Relaxed structures: P42/mnm GeO2(100) on F-43m LiZnN(110)

4 cells of GeO2(100) on 3 of LiZnN(110), with [001] along [1-1-2]; the film is strained by +3.5% and −4.3% in the plane and +0.6% along its normal. The learned potential PET-MAD placed the film on the substrate, for up to three pairs of terminations. DFT then relaxed up to 6 Å on each side of the interface, with the rest of the substrate held and the rest of the film rigid, and the same atoms of each slab alone.

The interface (32 Ge, 39 Li, 39 N, 64 O and 39 Zn atoms), relaxed in r2SCAN+rVV10:
213
Lattice="3.4364 4.8597 0 -6.8727 4.8597 0 0 0 56" pbc="T T F"
Li -0.003 0.002 7.226
Li -3.439 4.862 7.226
Li -0.003 4.862 7.226
N -1.715 3.62 7.584
N 1.721 3.62 7.584
N -1.715 8.48 7.584
Zn -3.436 2.649 7.741
Zn 0 2.649 7.741
Zn -3.436 7.509 7.741
N 0 1.207 9.207
Zn -5.156 4.84 9.182
Zn -1.72 4.84 9.182
Zn 1.717 4.84 9.182
N -3.436 6.067 9.207
N 0 6.067 9.207
Li -1.718 2.38 9.32
Li -5.154 7.239 9.32
Li -1.718 7.239 9.32
Li -0.001 0.005 10.939
Li -3.437 4.864 10.939
Li -0.001 4.864 10.939
Zn -3.436 2.446 10.979
Zn 0.001 2.446 10.979
N -5.154 3.646 10.969
N -1.717 3.645 10.969
N 1.719 3.645 10.969
Zn -3.436 7.306 10.979
N 0 1.215 12.666
Li -1.718 2.43 12.666
Li 1.718 2.43 12.666
Zn -5.154 4.86 12.666
Zn -1.718 4.86 12.666
Zn 1.718 4.86 12.666
N -3.436 6.075 12.666
N 0 6.075 12.666
Li -1.718 7.29 12.666
Li 0 0 14.384
Zn -3.436 2.43 14.384
Zn 0 2.43 14.384
N -5.154 3.645 14.384
N -1.718 3.645 14.384
N 1.718 3.645 14.384
Li -3.436 4.86 14.384
Li 0 4.86 14.384
Zn -3.436 7.29 14.384
N 0 1.215 16.102
Li -1.718 2.43 16.102
Li 1.718 2.43 16.102
Zn -5.154 4.86 16.102
Zn -1.718 4.86 16.102
Zn 1.718 4.86 16.102
N -3.436 6.075 16.102
N 0 6.075 16.102
Li -1.718 7.29 16.102
Li 0 0 17.82
Zn -3.436 2.43 17.82
Zn 0 2.43 17.82
N -5.154 3.645 17.82
N -1.718 3.645 17.82
N 1.718 3.645 17.82
Li -3.436 4.86 17.82
Li 0 4.86 17.82
Zn -3.436 7.29 17.82
N 0 1.215 19.538
Li -1.718 2.43 19.538
Li 1.718 2.43 19.538
Zn -5.154 4.86 19.538
Zn -1.718 4.86 19.538
Zn 1.718 4.86 19.538
N -3.436 6.075 19.538
N 0 6.075 19.538
Li -1.718 7.29 19.538
Li 0 0 21.257
Zn -3.436 2.43 21.257
Zn 0 2.43 21.257
N -5.155 3.645 21.257
N -1.718 3.645 21.257
N 1.718 3.645 21.257
Li -3.436 4.86 21.257
Li 0 4.86 21.257
Zn -3.436 7.29 21.257
N 0 1.215 22.975
Li -1.718 2.43 22.975
Li 1.718 2.43 22.975
Zn -5.154 4.86 22.975
Zn -1.718 4.86 22.975
Zn 1.718 4.86 22.975
N -3.436 6.075 22.975
N 0 6.075 22.975
Li -1.718 7.29 22.975
Zn -0.028 2.481 24.645
Zn -3.435 7.329 24.637
N -1.722 8.482 24.632
Zn -3.437 2.466 24.667
N -1.729 3.674 24.683
N 1.718 3.682 24.666
Li -6.778 4.887 24.791
Li -3.517 4.874 24.8
Li 0.004 4.894 24.799
Li 1.681 2.496 26.255
Li -1.719 7.389 26.319
N 0.012 1.3 26.401
Li -1.73 2.491 26.367
N -3.477 6.13 26.384
N 0 6.154 26.497
Zn 1.804 4.945 26.57
Zn -1.77 4.975 26.594
Zn -5.186 5.033 26.879
Zn 0.02 2.629 27.949
Zn -3.506 7.469 27.854
Zn -3.487 2.859 27.962
N -1.672 3.641 28.09
N 1.707 3.642 28.089
N -1.834 8.436 28.18
Li 0.128 4.949 28.438
Li -3.587 9.302 29.299
Li -2.523 4.584 29.528
O -5.372 6.632 31.183
O -0.206 6.59 31.158
O -3.681 9.12 31.202
O -2.022 4.267 31.263
Ge -2.385 2.673 32.182
Ge -5.792 5.131 32.191
Ge -0.648 5.118 32.208
Ge -4.1 7.56 32.168
O -0.661 3.303 32.926
O -2.381 8.165 32.929
O -4.101 5.736 32.965
O 1.048 5.737 32.973
O 0.137 0.918 33.6
O -3.306 3.338 33.598
O 1.857 3.349 33.593
O -1.58 5.78 33.61
Ge 0.264 2.65 34.411
Ge -3.177 5.079 34.419
Ge 1.982 5.081 34.423
Ge -1.461 7.512 34.415
O -1.295 1.935 35.235
O -4.738 4.359 35.237
O 0.417 4.357 35.236
O -3.017 6.795 35.236
O 1.282 1.928 35.793
O -2.157 4.357 35.793
O 2.999 4.357 35.794
O -0.438 6.787 35.793
Ge -2.32 2.65 36.629
Ge -5.756 5.08 36.629
Ge -0.601 5.08 36.629
Ge -4.038 7.509 36.629
O -0.78 3.388 37.481
O -4.216 5.818 37.481
O 0.938 5.818 37.481
O -2.498 8.248 37.481
O 0.08 0.958 37.99
O -3.357 3.388 37.99
O 1.798 3.388 37.99
O -1.639 5.818 37.99
Ge 0.258 2.648 38.842
Ge -3.178 5.078 38.842
Ge 1.976 5.078 38.842
Ge -1.46 7.508 38.842
O -1.282 1.913 39.692
O -4.719 4.343 39.692
O 0.436 4.343 39.692
O -3.001 6.773 39.692
O 1.294 1.914 40.205
O -2.142 4.344 40.205
O 3.013 4.344 40.205
O -0.424 6.773 40.205
Ge -2.32 2.65 41.054
Ge -5.756 5.08 41.054
Ge -0.601 5.08 41.054
Ge -4.038 7.509 41.054
O -0.78 3.388 41.906
O -4.216 5.818 41.906
O 0.938 5.818 41.906
O -2.498 8.248 41.906
O 0.08 0.958 42.415
O -3.357 3.388 42.415
O 1.798 3.388 42.415
O -1.639 5.818 42.415
Ge 0.258 2.648 43.267
Ge -3.178 5.078 43.267
Ge 1.976 5.078 43.267
Ge -1.46 7.508 43.267
O -1.295 1.926 44.097
O -4.732 4.356 44.097
O 0.423 4.356 44.097
O -3.014 6.786 44.097
O 1.283 1.926 44.65
O -2.153 4.356 44.65
O 3.001 4.355 44.65
O -0.435 6.785 44.65
Ge -2.316 2.647 45.476
Ge -5.752 5.077 45.476
Ge -0.598 5.077 45.476
Ge -4.034 7.507 45.476
O -0.716 3.339 46.274
O -4.152 5.769 46.274
O 1.002 5.769 46.274
O -2.434 8.198 46.274
O 0.203 0.867 46.934
O -3.233 3.297 46.934
O 1.922 3.297 46.934
O -1.515 5.727 46.934
Ge 0.189 2.697 47.71
Ge -3.247 5.127 47.71
Ge 1.907 5.127 47.71
Ge -1.529 7.557 47.71
O -1.098 1.786 48.663
O -4.534 4.216 48.663
O 0.621 4.216 48.663
O -2.816 6.646 48.663

The strained slab of P42/mnm GeO2(100) alone (32 Ge and 64 O atoms), relaxed in r2SCAN+rVV10:
96
Lattice="3.4364 4.8597 0 -6.8727 4.8597 0 0 0 30.72" pbc="T T F"
O -1.985 4.231 6.645
O -5.42 6.662 6.644
O -0.268 6.661 6.645
O -3.703 9.093 6.645
Ge -2.417 2.713 7.598
Ge -5.851 5.144 7.597
Ge -0.698 5.143 7.598
Ge -4.133 7.574 7.598
O -0.684 3.313 8.374
O -4.12 5.742 8.374
O 1.034 5.743 8.375
O -2.402 8.172 8.374
O 0.117 0.924 9.034
O -3.321 3.353 9.034
O 1.834 3.354 9.034
O -1.602 5.784 9.035
Ge 0.234 2.662 9.831
Ge -3.203 5.092 9.831
Ge 1.952 5.091 9.831
Ge -1.484 7.522 9.831
O -1.321 1.94 10.658
O -4.758 4.37 10.658
O 0.397 4.37 10.658
O -3.04 6.8 10.657
O 1.255 1.94 11.211
O -2.182 4.37 11.211
O 2.974 4.37 11.211
O -0.463 6.801 11.211
Ge -2.346 2.663 12.041
Ge -5.782 5.092 12.041
Ge -0.628 5.092 12.041
Ge -4.064 7.522 12.041
O -0.806 3.401 12.894
O -4.242 5.83 12.894
O 0.912 5.83 12.894
O -2.524 8.26 12.894
O 0.053 0.971 13.403
O -3.383 3.401 13.403
O 1.771 3.401 13.403
O -1.665 5.831 13.403
Ge 0.232 2.661 14.254
Ge -3.204 5.091 14.254
Ge 1.95 5.091 14.254
Ge -1.486 7.521 14.254
O -1.309 1.926 15.105
O -4.745 4.356 15.105
O 0.409 4.356 15.105
O -3.027 6.785 15.105
O 1.268 1.926 15.617
O -2.168 4.356 15.617
O 2.986 4.356 15.617
O -0.45 6.786 15.617
Ge -2.346 2.663 16.466
Ge -5.782 5.092 16.466
Ge -0.628 5.092 16.466
Ge -4.064 7.522 16.466
O -0.806 3.401 17.319
O -4.242 5.83 17.319
O 0.912 5.83 17.319
O -2.524 8.26 17.319
O 0.053 0.971 17.828
O -3.383 3.401 17.828
O 1.771 3.401 17.828
O -1.665 5.831 17.828
Ge 0.232 2.661 18.679
Ge -3.204 5.091 18.679
Ge 1.95 5.091 18.679
Ge -1.486 7.521 18.679
O -1.322 1.939 19.51
O -4.758 4.369 19.51
O 0.397 4.369 19.51
O -3.04 6.798 19.51
O 1.257 1.938 20.063
O -2.179 4.368 20.063
O 2.975 4.368 20.063
O -0.461 6.798 20.063
Ge -2.342 2.66 20.889
Ge -5.778 5.09 20.889
Ge -0.624 5.089 20.889
Ge -4.06 7.519 20.889
O -0.742 3.351 21.687
O -4.178 5.781 21.687
O 0.976 5.781 21.687
O -2.46 8.211 21.687
O 0.177 0.88 22.346
O -3.259 3.31 22.346
O 1.895 3.31 22.346
O -1.541 5.74 22.346
Ge 0.163 2.71 23.122
Ge -3.273 5.14 23.122
Ge 1.881 5.14 23.122
Ge -1.555 7.57 23.122
O -1.124 1.798 24.076
O -4.56 4.228 24.076
O 0.594 4.228 24.076
O -2.842 6.658 24.076
